Relaxed structures from a DFT study of P substituting for Si at the (131) twin boundary in C54 TiSi2

They can include metastable forms and reference structures, such as a clean host or a free molecule. Learned potentials proposed many of the starting structures, and made any amorphous part.

A periodic cell (PSi95Ti48), relaxed in r2SCAN with the first 24 atoms held:
144
Lattice="6.2638 7.4844 0 -3.5063 7.4844 0 0 0 27.4326" pbc="T T T"
Ti 1.402 2.964 0.413
Si 0.336 5.353 0.404
Si -0.906 8.06 0.448
Si 3.979 8.061 0.448
Ti 2.78 10.448 0.413
Si 1.715 12.837 0.404
Si 0.205 0.773 0.925
Si 1.583 8.257 0.925
Ti -2.142 5.871 0.962
Ti 2.743 5.87 0.962
Si -1.057 3.393 1.124
Si 0.322 10.877 1.124
Si 1.327 4.375 25.55
Ti 0.109 6.912 25.626
Ti 4.994 6.912 25.626
Si 2.706 11.86 25.55
Si -0.995 9.371 25.68
Si 3.89 9.371 25.68
Si -2.344 6.435 25.895
Si 2.541 6.435 25.895
Si 0.037 1.687 26.008
Si 1.417 9.171 26.008
Ti -1.098 4.062 26.09
Ti 0.281 11.545 26.09
Ti 0.247 6.973 2.623
Ti 5.132 6.974 2.624
Si 1.448 4.502 2.731
Si -0.927 9.431 2.665
Si 3.958 9.431 2.666
Si 2.827 11.986 2.732
Ti 0.145 2.376 3.232
Si -1.001 4.831 3.228
Si 3.883 4.831 3.227
Ti 1.524 9.86 3.231
Si -2.201 7.368 3.293
Si 2.684 7.368 3.293
Ti 2.597 3.519 4.987
Si 1.419 5.993 4.963
Si 0.265 8.522 5.007
Si 5.151 8.521 5.01
Ti 3.977 11.004 4.99
Si 2.799 13.48 4.963
Ti -1.025 6.385 5.536
Ti 3.86 6.383 5.534
Si -2.182 8.857 5.503
Si 2.703 8.857 5.5
Si 0.156 3.904 5.567
Si 1.535 11.389 5.564
Si -1.119 2.505 7.209
Si 0.258 9.991 7.207
Si -2.288 5.045 7.298
Si 2.594 5.043 7.294
Ti -3.451 7.517 7.265
Ti 1.434 7.513 7.257
Ti 1.32 2.903 7.828
Si 0.15 5.387 7.802
Ti 2.699 10.39 7.823
Si 1.521 12.868 7.788
Si -1.007 7.912 7.858
Si 3.873 7.908 7.855
Ti -1.122 4.037 9.528
Si -2.271 6.532 9.527
Si 2.605 6.514 9.522
Si 1.411 9.024 9.519
Ti 0.269 11.511 9.544
Si 0.035 1.557 9.56
Si -1.043 9.378 10.041
Si 3.854 9.378 10.019
Si 1.329 4.426 10.12
Ti 5.043 6.899 10.141
Si 2.709 11.938 10.1
Ti 0.162 6.903 10.161
Si 0.053 3.126 11.836
P 1.414 10.584 11.77
Ti -2.228 8.076 11.908
Ti 2.645 8.108 11.89
Si -1.134 5.6 11.969
Si 3.74 5.678 11.975
Si 0.224 8.549 12.218
Si 5.103 8.555 12.168
Si 1.339 5.819 12.297
Si 2.723 13.319 12.286
Ti 2.524 3.447 12.356
Ti 3.796 10.907 12.361
Si 1.045 2.138 14.111
Ti -0.026 4.519 14.128
Ti 1.35 11.98 14.078
Si -1.235 6.901 14.17
Si 3.644 6.922 14.168
Si 2.418 9.559 14.184
Si 1.16 6.693 14.681
Ti 0.001 9.077 14.71
Ti 4.903 9.095 14.675
Si 2.534 14.181 14.653
Si 2.436 4.072 14.835
Si 3.803 11.563 14.83
Ti -2.383 7.989 16.34
Si -0.075 2.977 16.449
Si -1.207 5.526 16.383
Si 3.684 5.525 16.374
Ti 2.505 7.98 16.362
Si 1.302 10.461 16.451
Si 3.753 10.133 16.943
Ti 1.232 5.103 16.95
Si 0.062 7.593 17.023
Si 4.955 7.592 17.012
Si -1.134 10.133 16.953
Ti 2.61 12.585 16.951
Si -0.042 1.491 18.681
Ti -1.222 3.962 18.704
Si -2.396 6.445 18.728
Si 2.488 6.444 18.73
Si 1.334 8.975 18.685
Ti 0.158 11.449 18.706
Si 0.052 6.107 19.228
Si 4.937 6.11 19.223
Si 1.221 3.58 19.29
Ti -1.106 8.583 19.258
Ti 3.78 8.583 19.254
Si 2.6 11.064 19.288
Si 2.5 4.985 20.932
Si 3.88 12.469 20.928
Ti 1.322 7.454 20.983
Ti 6.207 7.455 20.98
Si 0.16 9.929 21.014
Si 5.044 9.929 21.012
Si 1.228 2.101 21.518
Si 2.607 9.584 21.517
Ti 1.44 12.071 21.549
Ti 0.061 4.586 21.551
Si -1.118 7.064 21.585
Si 3.767 7.064 21.583
Ti 2.501 3.456 23.244
Si 0.155 8.459 23.248
Si 5.04 8.46 23.247
Ti 3.88 10.94 23.243
Si 1.35 5.944 23.277
Si 2.728 13.429 23.276
Si 0.055 3.07 23.838
Si -1.082 5.586 23.774
Si 3.803 5.586 23.774
Si 1.435 10.555 23.837
Ti -2.281 8.083 23.868
Ti 2.604 8.084 23.867

A periodic cell (PSi95Ti48), relaxed in r2SCAN with the first 24 atoms held:
144
Lattice="6.2638 7.4844 0 -3.5063 7.4844 0 0 0 27.4326" pbc="T T T"
Ti 1.402 2.964 0.413
Si 0.336 5.353 0.404
Si -0.906 8.06 0.448
Si 3.979 8.061 0.448
Ti 2.78 10.448 0.413
Si 1.715 12.837 0.404
Si 0.205 0.773 0.925
Si 1.583 8.257 0.925
Ti -2.142 5.871 0.962
Ti 2.743 5.87 0.962
Si -1.057 3.393 1.124
Si 0.322 10.877 1.124
Si 1.327 4.375 25.55
Ti 0.109 6.912 25.626
Ti 4.994 6.912 25.626
Si 2.706 11.86 25.55
Si -0.995 9.371 25.68
Si 3.89 9.371 25.68
Si -2.344 6.435 25.895
Si 2.541 6.435 25.895
Si 0.037 1.687 26.008
Si 1.417 9.171 26.008
Ti -1.098 4.062 26.09
Ti 0.281 11.545 26.09
Ti 0.247 6.971 2.624
Ti 5.132 6.971 2.623
Si 1.448 4.499 2.731
Si -0.927 9.429 2.666
Si 3.958 9.429 2.666
Si 2.827 11.983 2.731
Ti 0.145 2.373 3.234
Si -1.002 4.829 3.229
Si 3.883 4.829 3.229
Ti 1.523 9.857 3.234
Si -2.201 7.364 3.295
Si 2.684 7.365 3.295
Ti 2.597 3.513 4.989
Si 1.419 5.989 4.964
Si 0.265 8.517 5.011
Si 5.151 8.515 5.009
Ti 3.976 10.998 4.989
Si 2.798 13.472 4.964
Ti -1.026 6.379 5.537
Ti 3.86 6.378 5.537
Si -2.182 8.851 5.506
Si 2.705 8.851 5.503
Si 0.155 3.898 5.566
Si 1.534 11.382 5.569
Si -1.121 2.498 7.211
Si 0.255 9.983 7.215
Si -2.291 5.037 7.297
Si 2.596 5.028 7.293
Ti -3.451 7.505 7.263
Ti 1.434 7.51 7.262
Ti 1.315 2.89 7.833
Si 0.147 5.378 7.795
Ti 2.699 10.378 7.83
Si 1.526 12.86 7.803
Si -1.012 7.903 7.866
Si 3.879 7.908 7.852
Ti -1.121 4.026 9.524
Si -2.291 6.505 9.526
Si 2.583 6.518 9.467
Si 1.404 9.028 9.55
Si 0.026 1.525 9.561
Ti 0.257 11.527 9.551
Si 1.318 4.421 10.113
Si -1.039 9.385 10.062
Si 3.841 9.379 10.055
Si 2.712 11.894 10.123
Ti 0.154 6.889 10.151
Ti 5.007 6.861 10.195
Si 0.075 3.126 11.825
Si 1.466 10.529 11.82
Ti 2.672 8.029 11.896
Ti -2.231 8.056 11.903
Si -1.126 5.598 11.958
P 3.747 5.628 12.014
Si 0.224 8.511 12.202
Si 5.122 8.582 12.182
Si 1.331 5.806 12.273
Si 2.745 13.277 12.296
Ti 2.519 3.467 12.362
Ti 3.866 10.913 12.377
Si 1.042 2.136 14.1
Ti -0.017 4.528 14.122
Si 2.417 9.607 14.119
Ti 1.342 12.015 14.096
Si -1.221 6.909 14.163
Si 3.655 6.925 14.191
Si 1.182 6.716 14.641
Si 2.548 14.195 14.639
Ti 0.007 9.103 14.688
Ti 4.896 9.104 14.682
Si 2.429 4.08 14.85
Si 3.809 11.574 14.839
Ti -2.376 7.999 16.335
Si -0.069 2.988 16.449
Si -1.2 5.539 16.38
Si 3.684 5.54 16.381
Ti 2.506 8.003 16.353
Si 1.306 10.474 16.449
Si -1.128 10.141 16.949
Si 3.758 10.146 16.943
Ti 2.613 12.601 16.946
Ti 1.236 5.115 16.951
Si 0.07 7.604 17.015
Si 4.958 7.606 17.012
Si -0.039 1.499 18.682
Ti -1.218 3.972 18.703
Si -2.393 6.454 18.726
Si 2.492 6.453 18.73
Si 1.338 8.983 18.683
Ti 0.161 11.456 18.704
Si 0.054 6.119 19.223
Si 4.94 6.118 19.222
Si 1.225 3.588 19.287
Ti -1.102 8.591 19.254
Ti 3.783 8.592 19.251
Si 2.603 11.074 19.285
Si 2.503 4.991 20.93
Si 3.882 12.476 20.928
Ti 1.324 7.461 20.982
Ti 6.209 7.461 20.98
Si 0.162 9.936 21.013
Si 5.047 9.935 21.012
Si 1.23 2.106 21.516
Ti 0.063 4.592 21.548
Si 2.609 9.591 21.515
Ti 1.442 12.077 21.548
Si -1.116 7.069 21.583
Si 3.769 7.07 21.582
Ti 2.502 3.46 23.243
Si 0.156 8.463 23.247
Si 5.041 8.464 23.246
Ti 3.881 10.944 23.243
Si 1.351 5.947 23.276
Si 2.73 13.432 23.275
Si 0.057 3.073 23.837
Si -1.081 5.589 23.773
Si 3.804 5.589 23.773
Si 1.436 10.557 23.837
Ti -2.28 8.086 23.867
Ti 2.605 8.086 23.867

A periodic cell (PSi95Ti48), relaxed in r2SCAN with the first 24 atoms held:
144
Lattice="6.2638 7.4844 0 -3.5063 7.4844 0 0 0 27.4326" pbc="T T T"
Ti 1.402 2.964 0.413
Si 0.336 5.353 0.404
Si -0.906 8.06 0.448
Si 3.979 8.061 0.448
Ti 2.78 10.448 0.413
Si 1.715 12.837 0.404
Si 0.205 0.773 0.925
Si 1.583 8.257 0.925
Ti -2.142 5.871 0.962
Ti 2.743 5.87 0.962
Si -1.057 3.393 1.124
Si 0.322 10.877 1.124
Si 1.327 4.375 25.55
Ti 0.109 6.912 25.626
Ti 4.994 6.912 25.626
Si 2.706 11.86 25.55
Si -0.995 9.371 25.68
Si 3.89 9.371 25.68
Si -2.344 6.435 25.895
Si 2.541 6.435 25.895
Si 0.037 1.687 26.008
Si 1.417 9.171 26.008
Ti -1.098 4.062 26.09
Ti 0.281 11.545 26.09
Ti 0.247 6.973 2.624
Ti 5.131 6.973 2.624
Si 1.448 4.501 2.731
Si -0.927 9.43 2.666
Si 3.958 9.431 2.666
Si 2.826 11.985 2.732
Ti 0.145 2.375 3.233
Si -1.002 4.831 3.228
Si 3.883 4.831 3.229
Ti 1.523 9.86 3.234
Si -2.201 7.367 3.294
Si 2.684 7.368 3.295
Ti 2.596 3.517 4.989
Si 1.419 5.993 4.965
Si 0.265 8.52 5.01
Si 5.149 8.522 5.011
Ti 3.974 11.002 4.989
Si 2.798 13.477 4.965
Ti -1.025 6.383 5.536
Ti 3.86 6.384 5.538
Si -2.181 8.854 5.503
Si 2.702 8.856 5.505
Si 0.154 3.903 5.567
Si 1.533 11.386 5.569
Si -1.123 2.501 7.209
Si 0.257 9.987 7.214
Si -2.288 5.041 7.296
Si 2.597 5.042 7.298
Ti -3.45 7.515 7.264
Ti 1.435 7.514 7.266
Ti 1.317 2.9 7.827
Si 0.148 5.384 7.794
Ti 2.697 10.383 7.835
Si 1.528 12.87 7.798
Si -1.01 7.907 7.862
Si 3.877 7.91 7.864
Ti -1.124 4.034 9.524
Si -2.281 6.515 9.527
Si 2.606 6.518 9.524
Ti 0.258 11.516 9.525
Si 0.026 1.548 9.55
Si 1.399 9.03 9.556
Si 1.326 4.428 10.113
Ti 0.155 6.89 10.148
Si -1.046 9.39 10.057
Si 3.828 9.385 10.058
Si 2.703 11.908 10.121
Ti 5.042 6.896 10.152
Si 0.063 3.146 11.816
Si 1.438 10.598 11.833
Si 3.754 5.572 11.905
Ti -2.225 8.064 11.906
Si -1.132 5.609 11.963
Ti 2.673 8.055 11.966
Si 5.134 8.592 12.139
Si 0.227 8.54 12.175
Si 1.343 5.803 12.284
Si 2.716 13.298 12.291
Ti 2.485 3.432 12.377
Ti 3.862 10.917 12.375
Si 1.026 2.123 14.111
Ti -0.026 4.522 14.123
Si 2.399 9.664 14.124
Ti 1.333 12.047 14.128
Si -1.218 6.911 14.162
P 3.687 6.925 14.202
Si 1.174 6.712 14.627
Si 2.571 14.197 14.643
Ti 0.017 9.092 14.679
Ti 4.869 9.069 14.677
Si 2.427 4.069 14.849
Si 3.812 11.579 14.841
Ti -2.375 7.997 16.343
Ti 2.526 7.986 16.324
Si -0.078 2.979 16.441
Si -1.201 5.541 16.384
Si 3.681 5.518 16.419
Si 1.309 10.463 16.454
Ti 1.235 5.113 16.94
Si -1.129 10.139 16.943
Si 3.755 10.135 16.943
Ti 2.611 12.598 16.948
Si 0.079 7.604 17.012
Si 4.964 7.595 17.046
Si -0.039 1.501 18.684
Ti -1.22 3.967 18.702
Si 2.488 6.447 18.733
Si -2.394 6.45 18.729
Si 1.341 8.977 18.685
Ti 0.161 11.446 18.709
Si 0.052 6.114 19.22
Si 4.937 6.111 19.226
Ti -1.101 8.589 19.25
Si 1.223 3.588 19.285
Ti 3.784 8.587 19.257
Si 2.604 11.067 19.288
Si 2.503 4.988 20.929
Si 3.881 12.473 20.928
Ti 1.324 7.456 20.98
Ti 6.209 7.458 20.981
Si 0.162 9.931 21.012
Si 5.046 9.933 21.014
Si 1.232 2.103 21.515
Ti 0.063 4.59 21.547
Si 2.609 9.586 21.517
Ti 1.442 12.073 21.549
Si -1.116 7.067 21.583
Si 3.769 7.066 21.586
Ti 2.502 3.457 23.244
Si 0.157 8.46 23.247
Si 5.042 8.462 23.247
Ti 3.881 10.943 23.243
Si 1.351 5.945 23.276
Si 2.73 13.43 23.276
Si 0.057 3.072 23.837
Si -1.081 5.588 23.773
Si 3.804 5.587 23.774
Si 1.436 10.555 23.837
Ti -2.28 8.085 23.866
Ti 2.605 8.084 23.867

A slab (PSi95Ti48), relaxed in r2SCAN with the first 24 atoms held:
144
Lattice="6.2638 7.4844 0 -3.5063 7.4844 0 0 0 38.73" pbc="T T F"
Si 1.315 4.378 17.936
Si 2.694 11.862 17.936
Ti 0.093 6.913 18.009
Ti 4.978 6.913 18.009
Si -1.007 9.375 18.069
Si 3.877 9.375 18.069
Si -2.359 6.437 18.291
Si 2.526 6.437 18.291
Si 0.026 1.689 18.4
Si 1.405 9.173 18.4
Ti -1.11 4.064 18.481
Ti 0.269 11.548 18.481
Ti 1.395 2.971 20.236
Si 0.334 5.364 20.227
Ti 2.774 10.455 20.236
Si 1.713 12.848 20.227
Si -0.907 8.068 20.274
Si 3.978 8.069 20.274
Si 0.205 0.783 20.758
Ti -2.143 5.876 20.789
Ti 2.742 5.876 20.789
Si 1.584 8.267 20.758
Si -1.062 3.403 20.951
Si 0.317 10.887 20.951
Si 1.088 1.934 6.497
Ti -0.039 4.474 6.54
Si -1.272 6.988 6.535
Si 3.613 6.988 6.535
Si 2.467 9.418 6.497
Ti 1.34 11.958 6.54
Si 1.168 6.69 7.027
Si 2.547 14.174 7.027
Si 2.389 4.01 7.106
Ti 0.049 9.14 7.097
Ti 4.934 9.14 7.097
Si 3.768 11.494 7.106
Si -1.227 5.547 8.695
Si 3.658 5.548 8.696
Si -0.031 2.967 8.813
Ti -2.413 7.975 8.791
Ti 2.472 7.975 8.792
Si 1.348 10.451 8.814
Ti 1.211 5.129 9.306
Si -1.112 10.134 9.294
Si 3.773 10.134 9.294
Ti 2.59 12.613 9.306
Si 0.033 7.597 9.37
Si 4.918 7.597 9.37
Si -0.066 1.494 11.052
Ti -1.231 3.972 11.074
Si -2.407 6.453 11.096
Si 2.478 6.453 11.096
Si 1.312 8.978 11.052
Ti 0.148 11.457 11.074
Si 0.039 6.114 11.611
Si 4.923 6.114 11.611
Ti 3.759 8.591 11.65
Si 1.212 3.587 11.654
Ti -1.126 8.59 11.65
Si 2.591 11.072 11.654
Si 2.487 4.987 13.308
Si 3.866 12.471 13.308
Ti 1.312 7.461 13.362
Ti 6.197 7.461 13.362
Si 0.147 9.935 13.395
Si 5.032 9.935 13.395
Si 1.214 2.11 13.899
Ti 0.048 4.591 13.931
Si 2.592 9.594 13.899
Ti 1.427 12.075 13.931
Si -1.13 7.067 13.967
Si 3.755 7.067 13.967
Ti 2.489 3.461 15.626
Si 0.141 8.467 15.632
Si 5.026 8.467 15.632
Ti 3.868 10.945 15.626
Si 1.338 5.948 15.658
Si 2.716 13.433 15.658
Si 0.043 3.075 16.224
Si -1.096 5.59 16.16
Si 3.789 5.59 16.16
Si 1.421 10.56 16.224
Ti -2.294 8.087 16.256
Ti 2.59 8.087 16.256
Ti 0.245 6.984 22.453
Ti 5.13 6.985 22.455
Si -0.933 9.444 22.499
Si 3.954 9.444 22.5
Si 1.444 4.513 22.565
Si 2.824 11.998 22.565
Ti 0.14 2.385 23.064
Si -1.003 4.842 23.064
Si 3.881 4.842 23.06
Si -2.203 7.377 23.123
Si 2.681 7.377 23.12
Ti 1.519 9.87 23.061
Ti 2.59 3.527 24.821
Si 1.418 5.995 24.79
Si 0.264 8.529 24.837
Si 5.15 8.531 24.844
Ti 3.971 11.012 24.825
Si 2.798 13.482 24.793
Si -2.182 8.863 25.339
Si 2.703 8.866 25.337
Si 0.15 3.913 25.418
Ti -1.023 6.396 25.38
Ti 3.86 6.395 25.372
Si 1.528 11.398 25.407
Si -1.121 2.513 27.074
Si -2.292 5.05 27.131
Si 2.586 5.054 27.122
Ti -3.455 7.523 27.087
Ti 1.425 7.521 27.073
Si 0.258 10 27.067
Si 1.525 12.876 27.627
Ti 1.321 2.907 27.658
Si 0.141 5.4 27.66
Si -1.013 7.908 27.686
Si 3.861 7.912 27.689
Ti 2.703 10.393 27.657
Si 0.053 1.576 29.439
Ti -1.125 4.043 29.433
Si -2.281 6.536 29.383
Si 2.568 6.535 29.37
Si 1.433 9.082 29.41
Ti 0.259 11.555 29.406
Ti 5.025 6.903 29.921
Si -1.013 9.42 29.866
Si 3.885 9.359 29.929
Si 1.321 4.486 30.03
Si 2.711 11.977 30.013
Ti 0.138 6.952 30.06
Ti -2.218 8.074 31.644
Si 1.42 10.465 31.611
Si 0.056 2.922 31.665
Si -1.18 5.553 31.71
Si 3.732 5.644 31.706
Ti 2.513 8.066 31.662
Ti 2.521 3.4 32.164
Si 1.329 5.78 32.206
Si 5.006 8.337 32.224
Ti 3.87 10.873 32.192
Si 2.647 13.43 32.197
P 0.13 8.524 32.275

A slab (PSi95Ti48), relaxed in r2SCAN with the first 24 atoms held:
144
Lattice="6.2638 7.4844 0 -3.5063 7.4844 0 0 0 38.73" pbc="T T F"
Si 1.315 4.378 17.936
Si 2.694 11.862 17.936
Ti 0.093 6.913 18.009
Ti 4.978 6.913 18.009
Si -1.007 9.375 18.069
Si 3.877 9.375 18.069
Si -2.359 6.437 18.291
Si 2.526 6.437 18.291
Si 0.026 1.689 18.4
Si 1.405 9.173 18.4
Ti -1.11 4.064 18.481
Ti 0.269 11.548 18.481
Ti 1.395 2.971 20.236
Si 0.334 5.364 20.227
Ti 2.774 10.455 20.236
Si 1.713 12.848 20.227
Si -0.907 8.068 20.274
Si 3.978 8.069 20.274
Si 0.205 0.783 20.758
Ti -2.143 5.876 20.789
Ti 2.742 5.876 20.789
Si 1.584 8.267 20.758
Si -1.062 3.403 20.951
Si 0.317 10.887 20.951
Si 1.097 1.871 6.474
Si -1.254 6.996 6.526
Si 3.608 7.006 6.519
Si 2.452 9.426 6.508
Ti 0.042 4.484 6.586
Ti 1.283 11.957 6.575
P 2.389 3.913 6.976
Si 1.158 6.78 6.993
Si 2.54 14.197 7.008
Ti 0.034 9.159 7.142
Ti 4.936 9.155 7.095
Si 3.772 11.508 7.069
Si -1.22 5.551 8.693
Si 3.678 5.588 8.705
Si -0.028 2.95 8.841
Ti -2.396 7.979 8.797
Ti 2.485 7.988 8.807
Si 1.361 10.441 8.855
Ti 1.228 5.128 9.259
Si -1.106 10.128 9.316
Si 3.783 10.15 9.28
Ti 2.599 12.623 9.292
Si 0.044 7.588 9.386
Si 4.933 7.612 9.372
Si -0.058 1.499 11.054
Ti -1.224 3.972 11.075
Si -2.405 6.451 11.094
Si 2.474 6.45 11.093
Si 1.313 8.985 11.055
Ti 0.15 11.462 11.069
Si 0.04 6.113 11.61
Si 4.925 6.117 11.61
Ti 3.763 8.593 11.648
Si 1.218 3.588 11.657
Ti -1.122 8.584 11.661
Si 2.595 11.079 11.652
Si 2.493 4.99 13.308
Si 3.871 12.472 13.311
Ti 1.315 7.461 13.359
Ti 6.2 7.462 13.362
Si 0.15 9.938 13.396
Si 5.033 9.935 13.397
Si 1.216 2.112 13.897
Ti 0.053 4.591 13.93
Si 2.595 9.595 13.898
Ti 1.431 12.078 13.93
Si -1.126 7.068 13.964
Si 3.758 7.067 13.966
Ti 2.491 3.463 15.626
Si 0.142 8.467 15.631
Si 5.027 8.468 15.633
Ti 3.869 10.945 15.627
Si 1.339 5.948 15.658
Si 2.718 13.433 15.658
Si 0.045 3.075 16.224
Si -1.095 5.59 16.161
Si 3.79 5.591 16.16
Si 1.423 10.56 16.223
Ti -2.293 8.087 16.256
Ti 2.591 8.087 16.256
Ti 0.246 6.984 22.455
Ti 5.132 6.984 22.455
Si -0.931 9.443 22.499
Si 3.954 9.443 22.499
Si 1.446 4.512 22.565
Si 2.825 11.997 22.565
Ti 0.142 2.383 23.061
Si -1.002 4.841 23.062
Si 3.883 4.841 23.061
Si -2.202 7.376 23.123
Si 2.683 7.376 23.122
Ti 1.521 9.868 23.061
Ti 2.594 3.526 24.824
Si 1.421 5.994 24.792
Si 0.266 8.53 24.841
Si 5.15 8.53 24.841
Ti 3.972 11.01 24.824
Si 2.8 13.478 24.792
Si -2.18 8.864 25.339
Si 2.705 8.864 25.34
Si 0.153 3.91 25.411
Ti -1.021 6.394 25.377
Ti 3.864 6.394 25.376
Si 1.532 11.395 25.411
Si -1.116 2.518 27.072
Si -2.292 5.047 27.125
Si 2.593 5.047 27.125
Ti -3.456 7.523 27.082
Ti 1.429 7.523 27.082
Si 0.263 10.002 27.072
Si 0.149 5.389 27.642
Si 1.527 12.873 27.642
Ti 1.329 2.906 27.659
Si -1.017 7.915 27.688
Si 3.868 7.915 27.688
Ti 2.707 10.39 27.659
Si 0.065 1.583 29.441
Ti -1.116 4.066 29.435
Si -2.295 6.533 29.37
Si 2.59 6.534 29.37
Si 1.444 9.068 29.441
Ti 0.263 11.55 29.435
Ti 0.144 6.908 29.94
Ti 5.029 6.908 29.94
Si -0.979 9.385 29.92
Si 3.906 9.385 29.92
Si 1.332 4.484 30.039
Si 2.71 11.968 30.039
Si 0.065 2.946 31.633
Ti -2.279 8.081 31.645
Ti 2.606 8.081 31.645
Si 1.444 10.431 31.633
Si -1.158 5.635 31.718
Si 3.727 5.635 31.718
Ti 2.522 3.412 32.197
Si 1.284 5.927 32.205
Si 0.14 8.349 32.238
Si 5.025 8.349 32.238
Ti 3.901 10.896 32.197
Si 2.663 13.411 32.205

A slab (PSi95Ti48), relaxed in r2SCAN with the first 24 atoms held:
144
Lattice="6.2638 7.4844 0 -3.5063 7.4844 0 0 0 38.73" pbc="T T F"
Si 1.315 4.378 17.936
Si 2.694 11.862 17.936
Ti 0.093 6.913 18.009
Ti 4.978 6.913 18.009
Si -1.007 9.375 18.069
Si 3.877 9.375 18.069
Si -2.359 6.437 18.291
Si 2.526 6.437 18.291
Si 0.026 1.689 18.4
Si 1.405 9.173 18.4
Ti -1.11 4.064 18.481
Ti 0.269 11.548 18.481
Ti 1.395 2.971 20.236
Si 0.334 5.364 20.227
Ti 2.774 10.455 20.236
Si 1.713 12.848 20.227
Si -0.907 8.068 20.274
Si 3.978 8.069 20.274
Si 0.205 0.783 20.758
Ti -2.143 5.876 20.789
Ti 2.742 5.876 20.789
Si 1.584 8.267 20.758
Si -1.062 3.403 20.951
Si 0.317 10.887 20.951
Si 1.09 1.935 6.497
Ti -0.037 4.475 6.54
Si -1.269 6.989 6.535
Si 3.616 6.989 6.535
Si 2.469 9.419 6.497
Ti 1.342 11.959 6.54
Si 1.17 6.691 7.027
Si 2.549 14.175 7.027
Si 2.392 4.011 7.106
Ti 0.051 9.141 7.097
Ti 4.936 9.141 7.097
Si 3.77 11.495 7.106
Si -1.225 5.548 8.696
Si 3.66 5.548 8.696
Si -0.029 2.968 8.814
Ti -2.411 7.975 8.792
Ti 2.474 7.975 8.792
Si 1.35 10.452 8.814
Ti 1.213 5.13 9.307
Si -1.11 10.134 9.294
Si 3.775 10.134 9.294
Ti 2.592 12.614 9.307
Si 0.035 7.597 9.371
Si 4.92 7.597 9.371
Si -0.065 1.495 11.053
Ti -1.229 3.973 11.075
Si -2.406 6.454 11.096
Si 2.479 6.454 11.096
Si 1.314 8.979 11.053
Ti 0.15 11.457 11.075
Si 0.04 6.115 11.612
Si 4.925 6.115 11.612
Si 1.213 3.588 11.654
Ti -1.124 8.591 11.65
Ti 3.761 8.591 11.65
Si 2.592 11.072 11.654
Si 2.488 4.987 13.309
Si 3.867 12.472 13.309
Ti 1.313 7.462 13.362
Ti 6.198 7.462 13.362
Si 0.148 9.935 13.395
Si 5.033 9.935 13.395
Si 1.215 2.11 13.899
Ti 0.049 4.591 13.931
Si 2.593 9.594 13.899
Ti 1.428 12.075 13.931
Si -1.129 7.067 13.967
Si 3.756 7.067 13.967
Ti 2.49 3.461 15.626
Si 0.142 8.467 15.632
Si 5.027 8.467 15.632
Ti 3.868 10.945 15.626
Si 1.338 5.949 15.658
Si 2.717 13.433 15.658
Si 0.043 3.075 16.224
Si -1.096 5.59 16.16
Si 3.789 5.591 16.16
Si 1.422 10.56 16.224
Ti -2.294 8.087 16.256
Ti 2.591 8.087 16.256
Ti 0.247 6.983 22.454
Ti 5.131 6.984 22.454
Si -0.931 9.443 22.498
Si 3.954 9.443 22.499
Si 1.446 4.511 22.564
Si 2.825 11.996 22.565
Ti 0.141 2.383 23.062
Si -1.002 4.84 23.061
Si 3.882 4.842 23.061
Si -2.203 7.376 23.12
Si 2.683 7.376 23.123
Ti 1.52 9.868 23.061
Ti 2.594 3.524 24.821
Si 1.422 5.995 24.792
Si 0.263 8.528 24.84
Si 5.147 8.531 24.844
Ti 3.973 11.011 24.825
Si 2.797 13.482 24.79
Si -2.185 8.862 25.334
Si 2.703 8.865 25.339
Si 0.155 3.911 25.408
Ti -1.023 6.388 25.369
Ti 3.862 6.393 25.382
Si 1.533 11.404 25.41
Si 0.271 9.992 27.029
Si -1.111 2.522 27.066
Si 2.586 5.046 27.127
Si -2.296 5.051 27.128
Ti -3.461 7.522 27.083
Ti 1.426 7.525 27.083
Si 0.146 5.387 27.637
Ti 1.345 2.897 27.681
Si -1.022 7.903 27.66
Si 3.866 7.92 27.686
Ti 2.705 10.394 27.667
Si 1.516 12.866 27.653
Si -2.305 6.507 29.341
Si 0.035 1.599 29.429
Ti -1.125 4.071 29.431
Si 2.585 6.546 29.361
Si 1.467 9.074 29.455
Ti 0.225 11.521 29.452
Ti 5.028 6.915 29.948
Ti 0.128 6.953 29.934
P -0.969 9.377 29.871
Si 3.905 9.398 29.93
Si 1.296 4.55 30.042
Si 2.696 11.975 30.076
Si 0.05 2.947 31.63
Ti -2.228 8.123 31.568
Ti 2.623 8.072 31.642
Si 3.731 5.622 31.727
Si -1.16 5.667 31.727
Si 1.468 10.409 31.674
Ti 2.529 3.374 32.109
Si 1.285 5.927 32.203
Si 5.053 8.361 32.244
Ti 3.912 10.906 32.205
Si 2.683 13.458 32.22
Si 0.19 8.282 32.323
